Relaxed surfaces of ZnCd3Mg4Te8 (P-4)

Miller indices refer to the conventional cell with roughly a = 6.4 Å, c = 12.8 Å. A slab's termination, or an adsorbate's site, needn't be the most stable one. Unless it was free, the lattice is the bulk crystal's, which may come from another functional.

A (102) slab (9 Cd, 12 Mg, 24 Te and 3 Zn atoms), relaxed in r2SCAN+rVV10 with the first 16 atoms held:
48
Lattice="6.4191 0 0 0 18.1743 0 0 0 25.9098" pbc="T T F"
Te 4.89 11.282 11.734
Mg 0 13.607 11.737
Mg 0 0.018 11.78
Te 4.811 2.29 11.826
Cd 0 4.612 11.83
Te 4.849 6.959 11.797
Zn 0 9.106 11.78
Te 4.847 15.895 11.759
Te 1.529 9.064 13.956
Cd 3.21 11.332 14.001
Te 1.572 13.633 14.026
Te 1.608 0.069 14.051
Mg 3.21 2.337 14.094
Mg 3.21 6.838 14.051
Cd 3.21 15.925 14.051
Te 1.57 4.584 14.176
Te 4.738 2.265 6.985
Te 4.803 15.778 7.003
Te 4.648 6.851 7.067
Te 4.721 11.499 7.08
Mg 6.005 18.133 7.709
Mg 5.983 4.571 7.759
Zn 5.962 13.627 7.837
Cd 5.955 9.152 7.853
Cd 3.315 2.288 9.398
Mg 3.252 11.377 9.431
Cd 3.289 15.878 9.363
Te 1.631 0.003 9.524
Te 1.655 4.592 9.534
Mg 3.269 6.867 9.461
Te 1.572 13.613 9.456
Te 1.622 9.114 9.679
Te 4.918 6.748 16.245
Te 4.882 2.412 16.316
Te 4.893 11.357 16.268
Te 4.869 15.937 16.338
Zn 0.046 4.567 16.391
Mg 0.058 9.065 16.369
Mg 0.056 13.656 16.4
Cd 0.093 0.083 16.472
Cd 2.753 6.8 17.974
Cd 2.747 11.388 18.016
Mg 2.77 2.341 18.068
Mg 2.782 15.944 18.105
Te 1.309 4.558 18.682
Te 1.439 9.086 18.767
Te 1.439 13.682 18.792
Te 1.536 0.059 18.876

A (110) slab (9 Cd, 12 Mg, 24 Te and 3 Zn atoms), relaxed in r2SCAN+rVV10 with the first 16 atoms held:
48
Lattice="9.078 0 0 0 12.8641 0 0 0 25.8352" pbc="T T F"
Te 4.51 1.508 11.729
Cd 6.808 3.145 11.808
Mg 2.269 3.156 11.808
Te 4.565 8.073 11.787
Te 9.052 8.073 11.828
Cd 2.269 9.719 11.808
Mg 6.808 9.708 11.808
Te 0.029 1.508 11.886
Te 6.887 11.356 14.048
Zn 0 0 14.077
Mg 4.539 0 14.077
Te 2.249 4.791 14.051
Te 6.829 4.791 14.103
Mg 0 6.432 14.077
Cd 4.539 6.432 14.077
Te 2.191 11.356 14.106
Te 0.011 7.987 7.014
Te 9.053 1.419 7.077
Te 4.51 7.87 7.061
Te 4.556 1.319 7.187
Mg 6.8 2.729 7.827
Cd 6.769 9.245 7.824
Mg 2.293 9.267 7.782
Cd 2.272 2.708 7.862
Cd 9.074 6.547 9.414
Mg 0.003 0.038 9.473
Zn 4.543 0.053 9.476
Te 6.794 4.851 9.544
Mg 4.535 6.486 9.453
Te 2.351 11.377 9.526
Te 2.275 4.857 9.612
Te 6.732 11.38 9.596
Te 9.052 1.577 16.203
Te 0.018 8.114 16.306
Te 4.554 1.564 16.366
Mg 6.806 3.215 16.436
Te 4.521 8.108 16.353
Mg 2.275 9.759 16.432
Cd 6.805 9.801 16.44
Cd 2.261 3.247 16.455
Zn 4.528 12.425 18.021
Mg 4.538 5.986 18.088
Cd 9.073 5.968 18.065
Mg 9.07 12.456 18.082
Te 6.786 4.63 18.808
Te 2.356 11.243 18.769
Te 6.702 11.272 18.828
Te 2.284 4.662 18.872

A (100) slab (6 Cd, 8 Mg, 16 Te and 2 Zn atoms), relaxed in r2SCAN+rVV10 with the first 12 atoms held:
32
Lattice="6.4191 0 0 0 12.8641 0 0 0 27.2182" pbc="T T F"
Te 4.849 11.356 11.928
Te 1.529 1.508 11.969
Te 4.847 4.791 12.008
Te 1.608 8.073 11.972
Mg 3.21 0 13.609
Mg 0 3.156 13.609
Cd 3.21 6.432 13.609
Cd 0 9.719 13.609
Te 4.89 1.508 15.249
Te 1.572 4.791 15.21
Te 4.811 8.073 15.247
Te 1.57 11.356 15.29
Cd 6.365 9.713 8.604
Te 4.812 1.373 8.743
Te 1.652 4.928 8.737
Te 4.522 7.834 8.725
Te 1.775 11.598 8.801
Mg 0.031 3.146 9.893
Cd 3.224 3.151 10.236
Mg 6.415 6.494 10.322
Zn 6.374 12.82 10.316
Mg 3.197 9.712 10.352
Cd 3.183 3.244 16.938
Mg 0.009 6.44 16.864
Mg 3.224 9.647 16.902
Zn 0.012 12.86 16.956
Mg 3.232 0.049 17.331
Te 4.984 11.211 18.4
Te 1.405 1.641 18.46
Te 5.104 4.587 18.539
Te 1.362 8.288 18.503
Cd 3.241 6.448 18.662

A (103) slab (18 Cd, 24 Mg, 48 Te and 6 Zn atoms), relaxed in r2SCAN+rVV10 with the first 36 atoms held:
96
Lattice="12.8382 0 0 0 23.1588 0 0 0 25.0769" pbc="T T F"
Mg 0 3.573 10.756
Mg 6.419 3.573 10.756
Mg 3.21 15.152 10.756
Mg 9.629 15.152 10.756
Te 1.529 17.353 11.099
Te 7.948 17.353 11.099
Te 4.811 5.791 11.247
Te 11.23 5.791 11.247
Cd 3.21 19.568 11.588
Cd 9.629 19.568 11.588
Cd 0 8.067 11.706
Cd 6.419 8.067 11.706
Te 4.849 10.375 12.134
Te 11.268 10.375 12.134
Te 1.572 21.82 12.064
Te 7.991 21.82 12.064
Cd 3.21 0.904 12.538
Cd 9.629 0.904 12.538
Zn 0 12.483 12.538
Zn 6.419 12.483 12.538
Te 4.89 14.626 12.92
Te 11.31 14.626 12.92
Te 1.608 3.177 12.993
Te 8.027 3.177 12.993
Mg 0 16.905 13.38
Mg 6.419 16.905 13.38
Mg 3.21 5.393 13.48
Mg 9.629 5.393 13.48
Te 4.847 19.145 13.85
Te 11.266 19.145 13.85
Te 1.57 7.579 14.001
Te 7.989 7.579 14.001
Mg 3.21 9.815 14.321
Mg 9.629 9.815 14.321
Mg 0 21.394 14.321
Mg 6.419 21.394 14.321
Te 4.026 11.264 7.392
Te 8.079 22.541 7.36
Te 11.365 11.281 7.507
Te 1.473 22.623 7.557
Mg 1.216 11.026 7.972
Te 1.214 4.187 8.292
Te 7.705 4.06 8.38
Te 4.531 15.717 8.371
Cd 8.978 1.604 8.532
Cd 2.508 1.825 8.515
Te 11.003 15.917 8.477
Cd 5.622 13.171 8.695
Cd 12.227 13.544 8.796
Te 11.039 19.997 9.21
Te 1.473 8.519 9.349
Te 7.842 8.617 9.319
Te 4.896 19.894 9.284
Cd 2.8 6.082 9.414
Cd 9.041 6.165 9.526
Mg 3.205 22.022 9.492
Zn 5.898 17.462 9.57
Zn 12.299 17.835 9.6
Mg 6.741 22.046 9.578
Mg 12.605 22.191 9.716
Mg 9.717 10.62 9.754
Mg 3.401 10.434 9.896
Te 4.787 1.194 10.188
Te 11.236 1.376 10.288
Te 7.923 12.857 10.327
Te 1.596 12.825 10.462
Te 7.992 12.103 14.619
Te 11.256 0.493 14.793
Te 1.488 12.094 14.751
Te 4.77 0.528 14.895
Cd 3.345 14.352 15.333
Cd 10.15 14.874 15.348
Cd 6.57 2.851 15.425
Cd 0.687 3.632 15.512
Zn 5.871 7.158 15.48
Zn 12.367 7.511 15.581
Cd 2.655 18.805 15.56
Cd 9.188 19.009 15.638
Te 1.409 16.373 15.74
Te 7.9 16.537 15.705
Te 4.688 4.916 15.805
Te 11.189 5.185 15.814
Mg 5.835 11.388 16.215
Mg 9.028 23.102 16.344
Mg 12.078 11.838 16.403
Mg 2.442 0.28 16.457
Te 4.577 9.066 16.603
Te 11.016 9.337 16.687
Te 1.347 20.952 16.676
Te 7.605 20.87 16.788
Mg 11.044 2.484 16.904
Mg 7.71 13.943 16.898
Te 5.041 13.615 17.53
Te 8.367 2.247 17.582
Te 0.945 2.203 17.805
Te 10.459 13.646 17.757

A (110) slab (18 Cd, 24 Mg, 48 Te and 6 Zn atoms), relaxed in r2SCAN+rVV10:
96
Lattice="9.078 0 0 0 25.7283 0 0 0 28.1542" pbc="T T F"
Te 9.041 1.468 7.005
Te 4.486 7.986 7.041
Te 0.023 8.15 7.002
Te 4.57 1.339 7.094
Cd 2.285 2.636 7.822
Mg 6.789 2.674 7.849
Cd 6.755 9.245 7.876
Mg 2.297 9.29 7.929
Te 2.36 24.089 9.203
Cd 0.003 6.488 9.286
Te 6.794 17.652 9.329
Te 6.732 24.054 9.282
Zn 4.564 25.533 9.267
Mg 9.066 25.546 9.267
Mg 4.526 6.463 9.371
Te 2.292 17.62 9.398
Te 2.278 4.87 9.543
Te 6.789 4.886 9.51
Te 2.348 11.557 9.524
Te 6.72 11.514 9.573
Mg 4.539 19.009 10.123
Cd 0.006 18.976 10.177
Zn 4.536 12.69 10.333
Mg 9.072 12.725 10.308
Te 4.505 1.547 11.501
Te 0.028 1.529 11.642
Te 4.548 8.196 11.627
Te 9.046 8.185 11.643
Mg 6.812 22.724 11.622
Cd 2.263 22.785 11.588
Mg 2.275 3.178 11.78
Cd 6.797 3.153 11.807
Mg 2.267 16.262 11.78
Cd 6.826 16.323 11.766
Cd 2.254 9.806 11.949
Mg 6.801 9.794 11.908
Te 4.554 21.078 11.91
Te 4.531 14.593 12.002
Te 9.064 21.074 11.969
Te 0.02 14.631 12.174
Zn 0.014 0.12 13.833
Mg 4.522 0.111 13.828
Mg 9.07 6.574 13.938
Te 2.247 4.921 13.963
Te 6.822 4.914 14.029
Cd 4.537 6.58 13.959
Te 2.186 24.313 14.042
Te 6.889 24.335 13.97
Te 6.892 11.449 14.112
Te 2.256 17.778 14.126
Te 2.189 11.471 14.184
Te 6.831 17.785 14.191
Mg 0.008 19.438 14.216
Cd 4.541 19.444 14.195
Mg 4.556 12.975 14.326
Zn 9.064 12.984 14.321
Te 9.058 1.767 15.98
Te 4.547 1.729 16.152
Te 0.014 8.21 16.185
Te 4.524 8.214 16.244
Mg 2.277 22.659 16.246
Cd 6.824 22.67 16.205
Cd 2.28 16.017 16.348
Mg 6.811 3.398 16.374
Cd 2.252 3.459 16.388
Mg 6.803 16.043 16.375
Mg 2.266 9.86 16.533
Te 9.05 14.393 16.513
Te 0.032 21.049 16.511
Te 4.53 21.06 16.527
Cd 6.815 9.921 16.566
Te 4.572 14.411 16.654
Mg 0.006 25.589 17.846
Zn 4.542 25.554 17.821
Mg 4.539 6.145 18.031
Cd 9.072 6.112 17.977
Te 6.799 17.734 18.611
Te 2.289 17.75 18.644
Te 2.358 24.378 18.581
Te 6.73 24.421 18.631
Te 2.284 4.788 18.825
Te 6.786 4.756 18.756
Mg 4.552 19.327 18.784
Te 2.346 11.19 18.872
Mg 0.012 12.682 18.887
Zn 4.514 12.669 18.887
Cd 9.074 19.352 18.868
Te 6.717 11.225 18.951
Mg 6.781 22.155 20.225
Mg 2.289 15.538 20.305
Cd 6.793 15.5 20.332
Cd 2.323 22.109 20.278
Te 4.508 14.203 21.06
Te 0.037 14.332 21.149
Te 4.592 20.85 21.113
Te 9.054 21.014 21.152
